Relaxed structures: Sr2MnPt7P3

In Sr2MnPt7P3, one P atom in 6 (4-fold site) was replaced by B, S or Sb. All runs used one cell of 26 atoms, in which the atoms and the lattice relaxed.

Sr2MnPt7P3 (F222), spin-polarized, relaxed in r2SCAN:
{"group": "F222", "cell": {"a": 5.783, "b": 5.801, "c": 27.045}, "sites": [["Mn", "4a", 0, 0, 0], ["P", "4d", 0.25, 0.25, 0.75], ["P", "8g", 0, 0, 0.3804], ["Pt", "4b", 0, 0, 0.5], ["Pt", "8g", 0, 0, 0.2935], ["Pt", "8h", 0.25, 0.25, 0.0718], ["Pt", "8h", 0.25, 0.25, 0.5707], ["Sr", "8g", 0, 0, 0.1648]]}

Sr2MnPt7P3 (F222), spin-polarized, relaxed in PBEsol:
{"group": "F222", "cell": {"a": 5.731, "b": 5.746, "c": 26.9}, "sites": [["Mn", "4a", 0, 0, 0], ["P", "4d", 0.25, 0.25, 0.75], ["P", "8g", 0, 0, 0.3801], ["Pt", "4b", 0, 0, 0.5], ["Pt", "8g", 0, 0, 0.2932], ["Pt", "8h", 0.25, 0.25, 0.0713], ["Pt", "8h", 0.25, 0.25, 0.5703], ["Sr", "8g", 0, 0, 0.1647]]}

B substituting for P (4-fold site) in Sr2MnPt7P3 (F222), 1 in 6, spin-polarized, relaxed in r2SCAN:
{"group": "C222", "cell": {"a": 5.739, "b": 26.907, "c": 5.751}, "sites": [["B", "2c", 0, 0.5, 0.5], ["Mn", "4k", 0.25, 0.25, 0.7517], ["P", "2a", 0, 0, 0], ["P", "8l", 0.2466, 0.3712, 0.2536], ["Pt", "4g", 0, 0.177, 0], ["Pt", "4g", 0, 0.3229, 0], ["Pt", "4h", 0, 0.1775, 0.5], ["Pt", "4h", 0, 0.3212, 0.5], ["Pt", "4k", 0.25, 0.25, 0.2479], ["Pt", "8l", 0.2347, 0.4612, 0.2644], ["Sr", "8l", 0.2478, 0.0839, 0.7516]]}

B substituting for P (4-fold site) in Sr2MnPt7P3 (F222), 1 in 6, spin-polarized, relaxed in PBEsol:
{"group": "C222", "cell": {"a": 5.685, "b": 26.721, "c": 5.696}, "sites": [["B", "2c", 0, 0.5, 0.5], ["Mn", "4k", 0.25, 0.25, 0.7513], ["P", "2a", 0, 0, 0], ["P", "8l", 0.2469, 0.372, 0.2534], ["Pt", "4g", 0, 0.1774, 0], ["Pt", "4g", 0, 0.3225, 0], ["Pt", "4h", 0, 0.1779, 0.5], ["Pt", "4h", 0, 0.3209, 0.5], ["Pt", "4k", 0.25, 0.25, 0.2478], ["Pt", "8l", 0.2347, 0.4617, 0.2644], ["Sr", "8l", 0.2478, 0.084, 0.7516]]}

S substituting for P (4-fold site) in Sr2MnPt7P3 (F222), 1 in 6, spin-polarized, relaxed in r2SCAN:
{"group": "C222", "cell": {"a": 5.792, "b": 27.102, "c": 5.802}, "sites": [["Mn", "4k", 0.25, 0.25, 0.7494], ["P", "2a", 0, 0, 0], ["P", "8l", 0.2485, 0.1312, 0.2483], ["Pt", "4g", 0, 0.1794, 0], ["Pt", "4g", 0, 0.3217, 0], ["Pt", "4h", 0, 0.1782, 0.5], ["Pt", "4h", 0, 0.3208, 0.5], ["Pt", "4k", 0.25, 0.25, 0.2501], ["Pt", "8l", 0.2429, 0.045, 0.2427], ["S", "2c", 0, 0.5, 0.5], ["Sr", "8l", 0.2475, 0.415, 0.7474]]}

S substituting for P (4-fold site) in Sr2MnPt7P3 (F222), 1 in 6, spin-polarized, relaxed in PBEsol:
{"group": "C222", "cell": {"a": 5.741, "b": 26.905, "c": 5.748}, "sites": [["Mn", "4k", 0.25, 0.25, 0.7497], ["P", "2a", 0, 0, 0], ["P", "8l", 0.2489, 0.1308, 0.2489], ["Pt", "4g", 0, 0.1796, 0], ["Pt", "4g", 0, 0.3212, 0], ["Pt", "4h", 0, 0.1787, 0.5], ["Pt", "4h", 0, 0.3205, 0.5], ["Pt", "4k", 0.25, 0.25, 0.2499], ["Pt", "8l", 0.2451, 0.0441, 0.2451], ["S", "2c", 0, 0.5, 0.5], ["Sr", "8l", 0.2483, 0.4149, 0.7483]]}

Sb substituting for P (4-fold site) in Sr2MnPt7P3 (F222), 1 in 6, spin-polarized, relaxed in r2SCAN:
{"group": "C222", "cell": {"a": 5.799, "b": 27.923, "c": 5.816}, "sites": [["Mn", "4k", 0.25, 0.25, 0.7493], ["P", "2a", 0, 0, 0], ["P", "8l", 0.249, 0.1348, 0.249], ["Pt", "4g", 0, 0.1821, 0], ["Pt", "4g", 0, 0.3194, 0], ["Pt", "4h", 0, 0.1806, 0.5], ["Pt", "4h", 0, 0.3187, 0.5], ["Pt", "4k", 0.25, 0.25, 0.2507], ["Pt", "8l", 0.2319, 0.0509, 0.2319], ["Sb", "2c", 0, 0.5, 0.5], ["Sr", "8l", 0.2474, 0.4096, 0.7475]]}

Sb substituting for P (4-fold site) in Sr2MnPt7P3 (F222), 1 in 6, spin-polarized, relaxed in PBEsol:
{"group": "C222", "cell": {"a": 5.743, "b": 27.83, "c": 5.755}, "sites": [["Mn", "4k", 0.25, 0.25, 0.7506], ["P", "2c", 0, 0.5, 0.5], ["P", "8l", 0.2487, 0.3653, 0.2513], ["Pt", "4g", 0, 0.1819, 0], ["Pt", "4g", 0, 0.3188, 0], ["Pt", "4h", 0, 0.1812, 0.5], ["Pt", "4h", 0, 0.3175, 0.5], ["Pt", "4k", 0.25, 0.25, 0.2492], ["Pt", "8l", 0.2314, 0.4491, 0.2687], ["Sb", "2a", 0, 0, 0], ["Sr", "8l", 0.2468, 0.0907, 0.7532]]}
